Relaxed structures from a DFT study of an adlayer of atomic H on Al/Sc-terminated Al3Sc(111)

They can include metastable forms and reference structures, such as a clean host or a free molecule. Learned potentials proposed many of the starting structures, and made any amorphous part.

A slab (Al48H27Sc16), relaxed in rev-vdW-DF2 with the first 32 atoms held:
91
Lattice="11.5808 0 0 -5.7904 10.0292 0 0 0 22.5" pbc="T T F"
Sc 0 0 6
Al 2.895 0 6
Sc 5.79 0 6
Al 8.686 0 6
Al -1.448 2.507 6
Al 1.448 2.507 6
Al 4.343 2.507 6
Al 7.238 2.507 6
Sc -2.895 5.015 6
Al 0 5.015 6
Sc 2.895 5.015 6
Al 5.79 5.015 6
Al -4.343 7.522 6
Al -1.448 7.522 6
Al 1.448 7.522 6
Al 4.343 7.522 6
Al 1.448 0.836 8.364
Al 4.343 0.836 8.364
Al 7.238 0.836 8.364
Al 10.133 0.836 8.364
Sc 0 3.343 8.364
Al 2.895 3.343 8.364
Sc 5.79 3.343 8.364
Al 8.686 3.343 8.364
Al -1.448 5.85 8.364
Al 1.448 5.85 8.364
Al 4.343 5.85 8.364
Al 7.238 5.85 8.364
Sc -2.895 8.358 8.364
Al 0 8.358 8.364
Sc 2.895 8.358 8.364
Al 5.79 8.358 8.364
Sc 8.647 1.631 10.703
Sc 2.864 1.655 10.715
Al -2.905 6.647 10.719
Al 2.877 6.668 10.717
Sc 5.754 6.689 10.7
Al -4.36 9.218 10.717
Al -1.424 9.209 10.717
Al 4.4 9.246 10.719
Al 0.003 1.668 10.751
Al 5.787 1.673 10.778
Al -1.489 4.203 10.752
Al 1.464 4.204 10.761
Al 4.327 4.186 10.774
Al 7.237 4.177 10.838
Sc 0.004 6.682 10.796
Al 1.425 9.192 10.751
H 2.78 1.609 12.617
H 8.63 1.694 12.592
H 5.761 6.613 12.583
Al -1.382 2.579 12.885
Al -4.177 7.612 12.88
Al 4.377 2.541 12.951
Al -1.462 7.586 13.02
Al 4.456 7.75 12.985
H 2.824 8.309 12.991
Al -2.691 9.861 13.025
Al 1.447 2.785 13.108
Al 0.004 5.059 13.123
Al 1.297 7.503 13.113
Al 3.13 10.006 13.059
Al 7.249 2.725 13.223
Al 5.896 4.923 13.2
Sc 0.283 0.106 13.339
Sc -2.812 5.147 13.335
Sc 2.999 5.207 13.285
Sc 6.008 0.091 13.446
H -0.127 3.336 13.694
H 5.635 3.266 13.816
H 4.426 1.178 14.014
H 10.311 1.242 13.977
H 3.178 3.33 13.962
H 9.024 3.269 13.957
H 7.258 6.232 13.958
H 6.241 8.269 14.002
H -1.417 9.059 14.079
H 4.449 9.238 14.089
H 1.414 4.425 14.158
H 3.939 6.797 14.189
H 7.873 0.021 14.305
H 1.097 1.71 14.315
H 1.878 6.474 14.334
H -2.165 6.777 14.345
H 0.64 8.447 14.341
H -3.733 10.016 14.321
H 6.859 1.651 14.398
H 7.284 4.246 14.372
H -1.097 5.034 14.407
H 4.759 5.098 14.388
H 5.895 0.053 15.285

A slab (Al48H27Sc16), relaxed in rev-vdW-DF2 with the first 32 atoms held:
91
Lattice="11.5808 0 0 -5.7904 10.0292 0 0 0 22.5" pbc="T T F"
Sc 0 0 6
Al 2.895 0 6
Sc 5.79 0 6
Al 8.686 0 6
Al -1.448 2.507 6
Al 1.448 2.507 6
Al 4.343 2.507 6
Al 7.238 2.507 6
Sc -2.895 5.015 6
Al 0 5.015 6
Sc 2.895 5.015 6
Al 5.79 5.015 6
Al -4.343 7.522 6
Al -1.448 7.522 6
Al 1.448 7.522 6
Al 4.343 7.522 6
Al 1.448 0.836 8.364
Al 4.343 0.836 8.364
Al 7.238 0.836 8.364
Al 10.133 0.836 8.364
Sc 0 3.343 8.364
Al 2.895 3.343 8.364
Sc 5.79 3.343 8.364
Al 8.686 3.343 8.364
Al -1.448 5.85 8.364
Al 1.448 5.85 8.364
Al 4.343 5.85 8.364
Al 7.238 5.85 8.364
Sc -2.895 8.358 8.364
Al 0 8.358 8.364
Sc 2.895 8.358 8.364
Al 5.79 8.358 8.364
Al -0.003 1.614 10.72
Al 5.803 1.626 10.745
Sc 2.901 1.681 10.736
Al -1.456 4.182 10.75
Al 1.509 4.186 10.717
Al 2.881 6.631 10.736
Al -4.395 9.238 10.664
Al 1.44 9.198 10.714
Al 4.354 9.238 10.704
Sc 8.688 1.664 10.766
Al 4.362 4.18 10.752
Al 7.269 4.207 10.751
Al -2.928 6.696 10.756
Sc -0.064 6.698 10.772
Sc 5.759 6.733 10.78
Al -1.472 9.233 10.767
H 2.753 1.449 12.67
H -0.13 6.59 12.694
H 5.749 6.731 12.711
Al 1.279 2.429 12.982
Al -1.346 2.525 12.989
Al 4.589 2.52 12.972
Al 7.299 2.541 13.024
Al 1.476 7.4 12.996
Al 4.274 7.714 12.956
Al -1.672 7.752 13.02
Al 0.232 4.809 13.056
Al 6.083 4.898 13.092
Al -4.304 7.834 13.105
H 2.776 8.487 13.059
H -4.604 9.746 13.139
Al 9.035 0.201 13.176
Sc -2.603 5.036 13.44
Sc 3.21 4.981 13.371
Sc 6.082 0.02 13.455
Al -2.756 9.978 13.623
H 7.335 6.045 13.87
H 4.45 1.044 14.022
H 1.562 3.956 13.998
H 1.611 5.996 13.996
H 4.525 9.115 14.016
H 7.407 3.951 14.113
H 3.592 3.205 14.165
H 3.781 6.734 14.22
H 0.771 8.26 14.225
H -1.223 8.96 14.223
H 10.256 1.206 14.256
H 6.581 1.73 14.346
H 9.476 3.354 14.29
H -0.773 5.102 14.34
H 4.992 5.074 14.347
H -1.953 6.7 14.3
H 7.915 0.05 14.395
H 1.266 1.747 14.511
H 6.481 8.089 14.575
Sc 0.334 0.031 14.894
H -3.411 10.001 15.151
H 5.934 0.097 15.289
H -5.313 9.604 16.648

A slab (Al48H27Sc16), relaxed in rev-vdW-DF2 with the first 32 atoms held:
91
Lattice="11.5808 0 0 -5.7904 10.0292 0 0 0 22.5" pbc="T T F"
Sc 0 0 6
Al 2.895 0 6
Sc 5.79 0 6
Al 8.686 0 6
Al -1.448 2.507 6
Al 1.448 2.507 6
Al 4.343 2.507 6
Al 7.238 2.507 6
Sc -2.895 5.015 6
Al 0 5.015 6
Sc 2.895 5.015 6
Al 5.79 5.015 6
Al -4.343 7.522 6
Al -1.448 7.522 6
Al 1.448 7.522 6
Al 4.343 7.522 6
Al 1.448 0.836 8.364
Al 4.343 0.836 8.364
Al 7.238 0.836 8.364
Al 10.133 0.836 8.364
Sc 0 3.343 8.364
Al 2.895 3.343 8.364
Sc 5.79 3.343 8.364
Al 8.686 3.343 8.364
Al -1.448 5.85 8.364
Al 1.448 5.85 8.364
Al 4.343 5.85 8.364
Al 7.238 5.85 8.364
Sc -2.895 8.358 8.364
Al 0 8.358 8.364
Sc 2.895 8.358 8.364
Al 5.79 8.358 8.364
Sc 8.652 1.646 10.704
Al 0.005 1.668 10.748
Sc 2.858 1.657 10.722
Al -1.483 4.199 10.746
Al -2.906 6.625 10.715
Al 2.875 6.683 10.747
Sc 5.746 6.694 10.704
Al -4.371 9.22 10.715
Al -1.397 9.229 10.722
Al 1.42 9.2 10.737
Al 4.397 9.23 10.728
Al 5.786 1.671 10.777
Al 1.446 4.192 10.76
Al 4.329 4.19 10.765
Al 7.236 4.193 10.823
Sc -0.005 6.677 10.785
H 2.8 1.585 12.624
H 8.599 1.698 12.609
H 5.787 6.653 12.575
Al 4.383 2.543 12.946
Al -1.387 2.573 12.889
Al -4.17 7.602 12.866
Al -1.471 7.565 12.996
Al -2.709 9.83 13.005
Al 3.144 9.999 13.006
Al 1.495 2.788 13.129
Al 1.31 7.507 13.069
Al 4.453 7.73 13.074
H 2.824 8.315 13.073
Al 7.193 2.709 13.187
Al 5.946 4.965 13.192
Al 0.071 5.072 13.154
Sc 5.994 0.066 13.331
Sc -2.771 5.117 13.338
Sc 0.282 0.105 13.354
Sc 3.06 5.203 13.423
H -0.107 3.332 13.619
H 5.63 3.295 13.803
H 7.28 6.205 13.936
H 4.468 1.151 13.98
H 10.312 1.237 13.978
H 3.215 3.279 14.01
H 9.069 3.263 13.991
H 6.24 8.257 14
H -1.382 9.06 14.075
H 4.447 9.252 14.114
H 7.853 0.069 14.214
H 1.444 4.361 14.164
H 1.093 1.707 14.315
H 7.313 4.209 14.347
H 1.697 6.369 14.263
H -2.147 6.764 14.347
H 3.899 6.826 14.32
H 0.724 8.477 14.329
H -3.72 10.01 14.329
H 6.804 1.635 14.384
H -1.049 5.036 14.414
H 4.828 5.149 14.384
H 3.007 5.101 15.265
